Relaxed point defects in MoSeTe (Pnnm)

Each is one defect in a periodic cell, named by the atoms that it adds and removes. Nearby atoms may have rearranged, and its site needn't be the most stable one. Unless it was free, the lattice is the bulk crystal's, which may come from another functional.

Mo in place of one Se atom (Mo25Se23Te24, charge +1, atomic moments summing to 0.9 μB), loosely relaxed in r2SCAN+rVV10:
72
Lattice="0 -11.8023 0 0 -5.9012 10.2579 -13.8079 0 0" pbc="T T T"
Se -5.035 -10.006 0.009
Te -1.575 -10.028 0.008
Mo -10.372 -9.514 -0.001
Mo -3.438 -8.051 0.008
Se -5.065 -4.092 0.009
Te -1.598 -4.115 0.007
Mo -3.464 -2.136 0.009
Mo -10.348 -6.8 1.59
Te -8.437 -4.818 1.645
Mo -10.294 -12.563 1.675
Mo -3.459 -10.994 1.722
Se -11.917 -10.625 1.722
Te -8.433 -10.503 1.689
Te -5.342 -7.09 1.695
Se -1.875 -7.048 1.726
Mo -3.481 -5.093 1.711
Se -11.892 -4.749 1.671
Te -5.34 -1.155 1.721
Se -1.868 -1.154 1.722
Te -12.167 -13.585 3.382
Se -8.726 -13.592 3.387
Se -5.055 -10.007 3.43
Te -1.587 -10.014 3.437
Mo -3.466 -8.047 3.427
Te -12.207 -7.704 3.433
Se -8.76 -7.703 3.391
Se -5.062 -4.098 3.425
Te -1.593 -4.116 3.417
Mo -10.307 -3.783 3.389
Mo -3.464 -2.14 3.426
Mo -10.331 -9.66 3.452
Te -5.343 -12.968 5.138
Se -1.877 -12.954 5.14
Mo -10.314 -12.593 5.115
Mo -3.474 -10.992 5.142
Te -8.422 -10.64 5.13
Te -5.342 -7.067 5.137
Se -1.874 -7.054 5.136
Mo -10.316 -6.698 5.124
Mo -3.47 -5.094 5.129
Se -11.918 -4.759 5.077
Te -8.426 -4.742 5.098
Se -11.916 -10.657 5.156
Mo -10.335 -15.554 6.774
Mo -3.467 -13.95 6.845
Te -12.214 -13.602 6.798
Se -8.749 -13.606 6.829
Mo -10.301 -9.686 6.845
Mo -3.464 -8.04 6.847
Se -8.723 -7.692 6.844
Se -5.055 -4.109 6.844
Te -1.587 -4.115 6.836
Se -5.063 -9.998 6.85
Te -1.595 -10.016 6.854
Te -12.164 -7.691 6.858
Se -11.908 -16.522 8.51
Te -8.444 -16.395 8.546
Se -1.878 -12.949 8.548
Te -5.342 -12.993 8.578
Mo -10.338 -12.697 8.618
Mo -3.483 -10.993 8.56
Se -11.89 -10.658 8.555
Te -8.428 -10.719 8.587
Te -5.339 -7.056 8.557
Se -1.869 -7.056 8.556
Mo -10.292 -6.668 8.56
Mo -3.459 -5.093 8.552
Te -12.357 -13.566 10.24
Mo -8.554 -13.632 10.246
Mo -10.299 -9.629 10.247
Se -8.694 -7.667 10.247
Te -12.174 -7.65 10.245

Mo in place of one Se atom (Mo25Se23Te24, charge -1, atomic moments summing to 0.8 μB), loosely relaxed in r2SCAN+rVV10:
72
Lattice="0 -11.8023 0 0 -5.9012 10.2579 -13.8079 0 0" pbc="T T T"
Mo -10.295 -9.596 0.001
Se -5.049 -4.103 -0.001
Mo -10.288 -12.602 1.696
Mo -3.447 -10.991 1.706
Se -11.889 -10.631 1.681
Te -8.433 -10.536 1.704
Te -5.325 -7.082 1.701
Se -1.849 -7.049 1.712
Mo -3.459 -5.095 1.709
Te -8.398 -4.812 1.711
Se -11.924 -4.744 1.69
Te -5.325 -1.158 1.709
Se -1.853 -1.151 1.703
Mo -10.413 -6.757 2.001
Te -12.197 -13.615 3.345
Se -8.712 -13.635 3.385
Se -5.038 -10.002 3.419
Te -1.567 -10.023 3.417
Mo -3.438 -8.046 3.418
Se -5.042 -4.098 3.421
Te -1.567 -4.115 3.411
Mo -10.332 -3.792 3.391
Mo -3.442 -2.142 3.412
Mo -10.346 -9.652 3.454
Se -8.714 -7.744 3.525
Te -12.339 -7.775 3.559
Te -5.317 -12.967 5.126
Se -1.857 -12.951 5.123
Mo -10.345 -12.667 5.068
Mo -3.451 -10.989 5.127
Se -11.921 -10.689 5.141
Te -8.478 -10.686 5.116
Te -5.317 -7.064 5.129
Se -1.855 -7.05 5.135
Mo -3.449 -5.088 5.124
Se -11.921 -4.784 5.109
Te -8.482 -4.777 5.132
Mo -10.343 -6.762 5.187
Te -12.347 -13.673 6.694
Se -8.718 -13.647 6.734
Mo -10.353 -15.554 6.803
Mo -3.437 -13.948 6.837
Se -5.042 -9.999 6.837
Te -1.571 -10.018 6.841
Mo -3.442 -8.041 6.842
Se -5.035 -4.102 6.838
Te -1.564 -4.123 6.835
Mo -10.329 -9.693 6.852
Te -12.198 -7.707 6.901
Se -8.716 -7.725 6.865
Mo -10.428 -12.634 8.242
Te -8.441 -16.432 8.548
Se -1.848 -12.951 8.547
Mo -3.459 -10.998 8.546
Te -8.397 -10.708 8.536
Te -5.324 -7.058 8.546
Mo -3.444 -5.091 8.547
Se -11.891 -16.529 8.577
Te -5.325 -12.985 8.552
Se -11.935 -10.628 8.552
Se -1.852 -7.054 8.554
Mo -10.289 -6.7 8.559
Mo -9.089 -12.924 10.248
Mo -10.256 -9.663 10.248
Se -5.031 -15.903 10.256
Te -1.553 -15.913 10.257
Mo -3.432 -13.946 10.255
Te -12.082 -13.505 10.254
Te -1.581 -10.018 10.257
Mo -3.45 -8.042 10.256
Te -12.145 -7.697 10.254
Se -8.688 -7.68 10.254

Mo in place of one Te atom (Mo25Se24Te23, charge -2, atomic moments summing to 1.6 μB), loosely relaxed in r2SCAN+rVV10:
72
Lattice="0 -11.8023 0 0 -5.9012 10.2579 -13.8079 0 0" pbc="T T T"
Mo -10.387 -3.8 0.038
Se -8.886 -7.795 0.086
Mo -11.607 -8.113 0.596
Se -12.007 -10.623 1.635
Mo -10.401 -12.615 1.72
Mo -3.459 -10.924 1.681
Te -8.509 -10.685 1.74
Te -5.349 -7.002 1.686
Se -1.862 -6.988 1.674
Mo -3.466 -5.031 1.682
Se -12.019 -4.727 1.708
Te -8.373 -4.604 1.708
Te -5.332 -1.102 1.686
Se -1.857 -1.08 1.687
Mo -10.281 -6.491 1.807
Te -12.33 -7.7 3.321
Te -12.291 -13.597 3.431
Se -8.814 -13.583 3.448
Se -5.049 -9.939 3.395
Te -1.574 -9.948 3.39
Mo -3.453 -7.977 3.389
Se -8.791 -7.777 3.428
Te -1.579 -4.055 3.393
Se -5.045 -4.033 3.4
Mo -10.391 -3.728 3.38
Mo -3.446 -2.074 3.397
Mo -10.457 -9.735 3.47
Te -5.333 -12.903 5.108
Se -1.857 -12.888 5.113
Mo -3.457 -10.929 5.103
Te -5.336 -7.006 5.105
Se -1.862 -6.988 5.102
Mo -10.395 -6.794 5.09
Mo -3.46 -5.03 5.104
Se -11.952 -4.784 5.096
Te -8.545 -4.795 5.069
Mo -10.432 -12.675 5.178
Se -12.04 -10.726 5.179
Te -8.57 -10.708 5.152
Mo -10.373 -15.659 6.848
Mo -3.45 -13.879 6.819
Te -1.575 -9.962 6.816
Se -5.052 -9.94 6.811
Mo -3.446 -7.986 6.81
Te -12.288 -7.753 6.805
Se -8.794 -7.804 6.779
Te -1.579 -4.056 6.813
Se -5.049 -4.036 6.811
Se -8.825 -13.651 6.893
Mo -10.431 -9.727 6.861
Te -12.275 -13.693 6.994
Te -8.353 -4.886 8.395
Se -12.014 -16.658 8.472
Te -5.349 -12.904 8.522
Se -1.861 -12.89 8.536
Mo -3.464 -10.932 8.523
Te -5.325 -7.02 8.524
Se -1.86 -6.987 8.526
Mo -10.366 -6.774 8.455
Mo -3.464 -5.027 8.522
Mo -10.405 -12.686 8.635
Se -12.002 -10.754 8.633
Te -8.532 -10.709 8.568
Mo -10.26 -15.856 10.042
Se -5.058 -15.843 10.233
Te -1.572 -15.831 10.229
Mo -3.467 -13.877 10.234
Te -1.578 -9.961 10.234
Se -5.051 -9.936 10.231
Mo -3.445 -7.983 10.238
Te -12.231 -7.714 10.226
Se -8.825 -7.711 10.24

Mo in place of one Te atom (Mo25Se24Te23, charge +1, atomic moments summing to 0.9 μB), loosely relaxed in r2SCAN+rVV10:
72
Lattice="0 -11.8023 0 0 -5.9012 10.2579 -13.8079 0 0" pbc="T T T"
Se -5.041 -9.951 0.004
Te -1.565 -9.926 0.003
Mo -3.462 -7.982 0.004
Te -1.574 -4.062 0.005
Se -5.04 -4.039 0.004
Mo -3.436 -2.083 0.005
Se -12.005 -10.673 1.644
Mo -10.33 -6.795 1.552
Se -11.963 -4.828 1.63
Mo -10.401 -12.65 1.689
Mo -3.441 -10.931 1.711
Te -8.503 -10.697 1.709
Te -5.324 -7.006 1.724
Se -1.856 -6.992 1.697
Mo -3.453 -5.033 1.712
Te -8.492 -4.74 1.691
Te -5.312 -1.108 1.718
Se -1.847 -1.092 1.715
Te -12.292 -7.762 3.233
Te -12.285 -13.635 3.425
Se -8.843 -13.642 3.434
Te -1.567 -9.962 3.423
Se -5.033 -9.947 3.424
Mo -10.418 -9.735 3.383
Mo -3.432 -7.986 3.419
Se -8.809 -7.78 3.384
Te -1.567 -4.067 3.419
Se -5.037 -4.042 3.428
Mo -10.418 -3.818 3.4
Mo -3.431 -2.088 3.425
Te -5.31 -12.917 5.135
Se -1.842 -12.898 5.138
Mo -3.443 -10.939 5.132
Se -12.01 -10.705 5.119
Te -8.552 -10.715 5.123
Te -5.313 -7.016 5.132
Se -1.844 -6.996 5.131
Mo -10.423 -6.779 5.059
Mo -3.446 -5.038 5.132
Se -12.012 -4.816 5.097
Te -8.546 -4.815 5.09
Mo -10.427 -12.675 5.175
Mo -10.412 -15.648 6.829
Mo -3.427 -13.888 6.847
Se -8.818 -13.68 6.845
Te -1.567 -9.967 6.846
Se -5.035 -9.944 6.84
Mo -10.417 -9.721 6.829
Mo -3.431 -7.988 6.841
Te -12.284 -7.736 6.81
Se -8.84 -7.75 6.796
Te -1.564 -4.065 6.837
Se -5.032 -4.044 6.844
Te -12.283 -13.675 7.002
Te -8.508 -16.594 8.518
Te -5.32 -12.908 8.541
Te -8.49 -10.64 8.53
Te -5.31 -7.009 8.549
Mo -10.4 -6.755 8.543
Se -11.996 -16.58 8.573
Se -1.851 -12.894 8.575
Mo -3.45 -10.935 8.553
Se -11.967 -10.726 8.599
Se -1.847 -6.994 8.554
Mo -3.44 -5.03 8.552
Mo -10.335 -12.685 8.685
Mo -10.37 -15.535 10.247
Se -8.605 -13.668 10.247
Mo -12.087 -13.603 10.233
Mo -10.373 -9.673 10.243
Te -12.277 -7.731 10.248
Se -8.79 -7.709 10.243

Mo in place of one Te atom (Mo25Se24Te23, charge -1, atomic moments summing to 0.8 μB), loosely relaxed in r2SCAN+rVV10:
72
Lattice="0 -11.8023 0 0 -5.9012 10.2579 -13.8079 0 0" pbc="T T T"
Mo -10.383 -3.798 0.034
Se -8.868 -7.797 0.089
Mo -11.608 -8.116 0.617
Se -12.032 -10.646 1.63
Mo -10.402 -12.625 1.697
Mo -3.457 -10.926 1.679
Te -8.502 -10.696 1.748
Te -5.346 -7.002 1.689
Se -1.867 -6.985 1.673
Mo -3.468 -5.028 1.683
Se -12.013 -4.731 1.707
Te -8.374 -4.61 1.711
Te -5.33 -1.102 1.686
Se -1.857 -1.083 1.686
Mo -10.278 -6.503 1.812
Te -12.337 -7.695 3.333
Te -12.284 -13.605 3.429
Se -8.819 -13.591 3.441
Se -5.046 -9.937 3.394
Te -1.578 -9.948 3.39
Mo -10.471 -9.716 3.417
Mo -3.45 -7.975 3.39
Se -8.786 -7.779 3.431
Te -1.582 -4.055 3.394
Se -5.047 -4.032 3.401
Mo -10.391 -3.746 3.395
Mo -3.447 -2.074 3.396
Te -5.334 -12.902 5.106
Se -1.86 -12.889 5.112
Mo -3.458 -10.929 5.102
Te -8.579 -10.693 5.13
Te -5.334 -7.005 5.106
Se -1.862 -6.986 5.104
Mo -10.389 -6.773 5.085
Mo -3.461 -5.029 5.106
Se -11.961 -4.781 5.105
Te -8.529 -4.787 5.081
Mo -10.428 -12.668 5.173
Se -12.026 -10.715 5.157
Mo -10.371 -15.653 6.846
Mo -3.452 -13.879 6.818
Te -1.579 -9.962 6.817
Se -5.054 -9.939 6.811
Mo -3.446 -7.985 6.811
Se -8.797 -7.798 6.78
Te -12.281 -7.745 6.805
Te -1.581 -4.054 6.813
Se -5.051 -4.036 6.813
Se -8.825 -13.644 6.892
Mo -10.429 -9.725 6.853
Te -12.273 -13.687 6.992
Te -8.362 -4.88 8.408
Se -12.002 -16.653 8.484
Te -5.349 -12.904 8.521
Se -1.868 -12.889 8.535
Mo -3.466 -10.931 8.522
Te -5.324 -7.017 8.523
Se -1.86 -6.987 8.524
Mo -10.365 -6.781 8.474
Mo -3.463 -5.027 8.522
Mo -10.397 -12.695 8.646
Se -11.995 -10.757 8.628
Te -8.533 -10.714 8.56
Mo -10.261 -15.856 10.078
Se -5.059 -15.846 10.233
Te -1.579 -15.829 10.227
Mo -3.472 -13.878 10.233
Te -1.583 -9.96 10.233
Se -5.051 -9.934 10.231
Mo -3.445 -7.981 10.236
Te -12.242 -7.727 10.221
Se -8.811 -7.724 10.239

Mo in place of one Te atom (Mo25Se24Te23, charge -3, atomic moments summing to 0.9 μB), loosely relaxed in r2SCAN+rVV10:
72
Lattice="0 -11.8023 0 0 -5.9012 10.2579 -13.8079 0 0" pbc="T T T"
Mo -10.384 -3.803 0.04
Se -8.854 -7.79 0.082
Mo -11.573 -8.115 0.654
Se -12.025 -10.626 1.632
Mo -10.404 -12.618 1.704
Mo -3.456 -10.917 1.673
Te -8.522 -10.679 1.732
Te -5.361 -7.003 1.681
Se -1.849 -6.989 1.673
Mo -3.47 -5.043 1.676
Se -12.017 -4.739 1.705
Te -8.354 -4.596 1.708
Te -5.332 -1.097 1.683
Se -1.857 -1.075 1.682
Mo -10.269 -6.491 1.795
Te -12.372 -7.72 3.326
Te -12.283 -13.604 3.428
Se -8.825 -13.585 3.445
Se -5.043 -9.937 3.391
Te -1.563 -9.935 3.387
Mo -3.45 -7.97 3.387
Se -8.799 -7.783 3.427
Te -1.582 -4.058 3.389
Se -5.042 -4.032 3.395
Mo -10.39 -3.744 3.383
Mo -3.444 -2.068 3.394
Mo -10.475 -9.743 3.471
Te -5.329 -12.9 5.108
Se -1.856 -12.887 5.112
Mo -3.452 -10.926 5.1
Te -5.342 -7.005 5.1
Se -1.857 -6.984 5.099
Mo -10.387 -6.788 5.091
Mo -3.462 -5.033 5.102
Se -11.956 -4.789 5.092
Te -8.533 -4.794 5.074
Mo -10.434 -12.674 5.187
Se -12.05 -10.735 5.185
Te -8.574 -10.708 5.15
Mo -10.374 -15.667 6.847
Mo -3.449 -13.879 6.819
Te -1.572 -9.956 6.818
Se -5.049 -9.939 6.807
Mo -3.445 -7.98 6.805
Te -12.285 -7.751 6.795
Se -8.794 -7.805 6.781
Te -1.579 -4.056 6.816
Se -5.05 -4.037 6.81
Se -8.831 -13.654 6.899
Mo -10.435 -9.728 6.858
Te -12.274 -13.698 7.003
Te -8.352 -4.883 8.402
Se -12.016 -16.662 8.47
Te -5.355 -12.901 8.521
Se -1.864 -12.889 8.539
Mo -3.466 -10.929 8.527
Te -5.328 -7.017 8.519
Se -1.858 -6.985 8.527
Mo -10.366 -6.779 8.462
Mo -3.465 -5.026 8.524
Se -12.002 -10.754 8.634
Te -8.532 -10.714 8.567
Mo -10.408 -12.689 8.652
Mo -10.27 -15.836 10.034
Se -5.063 -15.84 10.23
Te -1.558 -15.819 10.234
Mo -3.468 -13.873 10.242
Te -1.578 -9.958 10.234
Se -5.056 -9.935 10.231
Mo -3.446 -7.979 10.236
Te -12.236 -7.722 10.221
Se -8.819 -7.714 10.241

One Te vacancy (Mo48Se48Te47, charge -2), relaxed in r2SCAN+rVV10:
143
Lattice="0 -11.8023 -10.2579 0 11.8023 -10.2579 13.8079 0 -10.2579" pbc="T T T"
Te 12.225 1.819 -27.355
Te 8.473 -1.134 -25.643
Se 11.944 -1.113 -25.643
Mo 10.342 0.845 -25.644
Te 12.227 -4.084 -23.932
Mo 10.355 -2.105 -23.933
Se 8.754 1.839 -23.935
Te 12.227 1.815 -23.935
Mo 10.36 3.796 -23.941
Se 11.949 -7.016 -22.217
Mo 10.344 -5.06 -22.225
Te 8.47 -1.129 -22.226
Se 11.945 -1.112 -22.226
Mo 3.434 -0.83 -22.216
Mo 10.343 0.845 -22.225
Te 5.291 1.161 -22.185
Te 8.484 4.772 -22.23
Se 11.948 4.787 -22.228
Mo 10.352 6.749 -22.227
Te 12.228 -9.969 -20.514
Mo 10.345 -8.005 -20.517
Se 8.757 -4.063 -20.517
Te 12.226 -4.086 -20.517
Mo 10.357 -2.103 -20.517
Se 5.008 -1.825 -20.514
Se 8.757 1.839 -20.514
Te 12.227 1.818 -20.515
Mo 10.359 3.797 -20.515
Se 5.203 4.089 -20.53
Te 12.231 7.724 -20.516
Mo 3.504 2.28 -20.39
Te 8.467 -7.032 -18.804
Se 11.946 -7.017 -18.815
Mo 10.343 -5.06 -18.808
Te 5.284 -4.77 -18.809
Te 8.476 -1.133 -18.804
Se 11.948 -1.113 -18.808
Mo 3.432 -0.818 -18.805
Mo 10.345 0.845 -18.804
Te 5.339 1.128 -18.808
Se 1.843 1.207 -18.819
Te 8.483 4.77 -18.8
Se 11.949 4.788 -18.804
Mo 3.537 4.873 -18.84
Mo 10.351 6.749 -18.804
Se 11.944 10.691 -18.806
Te 1.558 4.026 -17.22
Se 8.756 -9.964 -17.097
Mo 10.358 -8.004 -17.1
Se 5.011 -7.744 -17.096
Se 8.758 -4.064 -17.096
Te 12.229 -4.086 -17.103
Mo 3.413 -3.802 -17.094
Mo 10.361 -2.105 -17.097
Te 1.557 -1.803 -17.096
Se 5.012 -1.841 -17.097
Se 8.76 1.838 -17.092
Te 12.231 1.817 -17.095
Mo 3.466 2.105 -17.094
Mo 10.363 3.796 -17.091
Se 5.085 4.057 -17.08
Se 8.756 7.737 -17.096
Te 12.231 7.724 -17.095
Mo 10.356 9.697 -17.096
Te 8.476 -7.03 -15.392
Se 11.95 -7.015 -15.393
Mo 3.438 -6.762 -15.36
Mo 10.35 -5.055 -15.39
Se 1.838 -4.805 -15.368
Te 5.301 -4.78 -15.391
Te 8.479 -1.131 -15.387
Se 11.95 -1.114 -15.387
Mo 3.434 -0.86 -15.372
Mo 10.351 0.846 -15.384
Se 1.849 1.109 -15.397
Te 5.311 1.109 -15.368
Te 8.479 4.77 -15.383
Se 11.952 4.789 -15.382
Mo 3.426 5.031 -15.419
Mo 10.349 6.748 -15.387
Se 1.825 6.993 -15.409
Te 5.281 7.02 -15.39
Mo 3.458 -9.668 -13.699
Se 5.1 -7.753 -13.717
Se 8.761 -4.064 -13.679
Te 12.231 -4.081 -13.68
Mo 3.439 -3.823 -13.669
Mo 10.361 -2.105 -13.678
Te 1.559 -1.855 -13.66
Se 5.028 -1.858 -13.671
Se 8.761 1.838 -13.676
Te 12.236 1.82 -13.671
Mo 3.42 2.09 -13.672
Mo 10.362 3.798 -13.673
Te 1.552 4.069 -13.708
Se 5.007 4.06 -13.683
Se 8.757 7.737 -13.679
Mo 3.403 8.005 -13.684
Se 5.008 9.966 -13.674
Te 1.581 -7.734 -13.54
Mo 3.597 -6.833 -11.974
Te 5.354 -4.786 -11.982
Te 8.478 -1.13 -11.969
Se 11.946 -1.111 -11.966
Mo 3.44 -0.867 -11.961
Mo 10.348 0.849 -11.964
Se 1.834 1.09 -11.965
Te 5.297 1.12 -11.96
Te 8.471 4.771 -11.973
Mo 3.417 5.052 -11.976
Se 1.819 7.017 -11.971
Te 5.278 7.036 -11.972
Se 1.919 -10.555 -11.873
Se 1.908 -4.933 -11.931
Se 8.761 -4.066 -10.258
Mo 3.455 -3.846 -10.272
Mo 10.358 -2.104 -10.258
Te 1.575 -1.883 -10.259
Se 5.03 -1.866 -10.255
Se 8.752 1.835 -10.258
Mo 3.416 2.091 -10.256
Te 1.55 4.072 -10.257
Se 5.004 4.062 -10.26
Mo 3.405 8.014 -10.256
Te 1.55 10.019 -10.256
Se 1.91 -4.953 -8.606
Mo 3.434 -0.868 -8.554
Te 5.315 -4.834 -8.545
Te 8.475 -1.132 -8.548
Mo 10.344 0.848 -8.55
Se 1.832 1.092 -8.546
Te 5.296 1.116 -8.548
Mo 3.42 5.051 -8.543
Se 1.82 7.014 -8.544
Mo 3.423 -3.833 -6.851
Te 1.552 -1.855 -6.855
Se 5.018 -1.867 -6.846
Mo 3.421 2.086 -6.836
Te 1.559 4.069 -6.802
Mo 3.428 -0.859 -5.14
Se 1.843 1.113 -5.113
Te 5.311 1.107 -5.133
Te 1.548 -1.792 -3.413
